Relaxed crystal structures

Tc4N (P2/m), relaxed in r2SCAN:
{"group": "P2/m", "cell": {"a": 5.032, "b": 2.766, "c": 4.513, "beta": 92.19}, "sites": [["Tc", "2m", 0.36, 0, 0.2466], ["Tc", "2n", 0.8061, 0.5, 0.2685], ["N", "1a", 0, 0, 0]]}

Tc4N (C2/m), relaxed in r2SCAN:
{"group": "I2/m", "cell": {"a": 4.98, "b": 2.771, "c": 9.127, "beta": 91.64}, "sites": [["Tc", "4i", 0.344, 0, 0.1311], ["Tc", "4i", 0.2985, 0, 0.6291], ["N", "2a", 0, 0, 0]]}

V4N (P3121), relaxed in r2SCAN:
{"group": "P3_121", "cell": {"a": 2.815, "c": 25.536}, "sites": [["V", "6c", 0.2596, 0.673, 0.3784], ["V", "6c", 0.7264, 0.2028, 0.4617], ["N", "3a", 0.9273, 0, "1/3"]]}

V4N (P3121), relaxed in r2SCAN:
{"group": "P3_121", "cell": {"a": 5.535, "c": 13.36}, "sites": [["V", "6c", 0.0961, 0.3424, 0.4204], ["V", "6c", 0.5916, 0.3411, 0.4209], ["V", "6c", 0.1, 0.8398, 0.421], ["V", "6c", 0.5995, 0.8407, 0.4206], ["N", "3a", 0.9275, 0, "1/3"], ["N", "3a", 0.4274, 0, "1/3"]]}
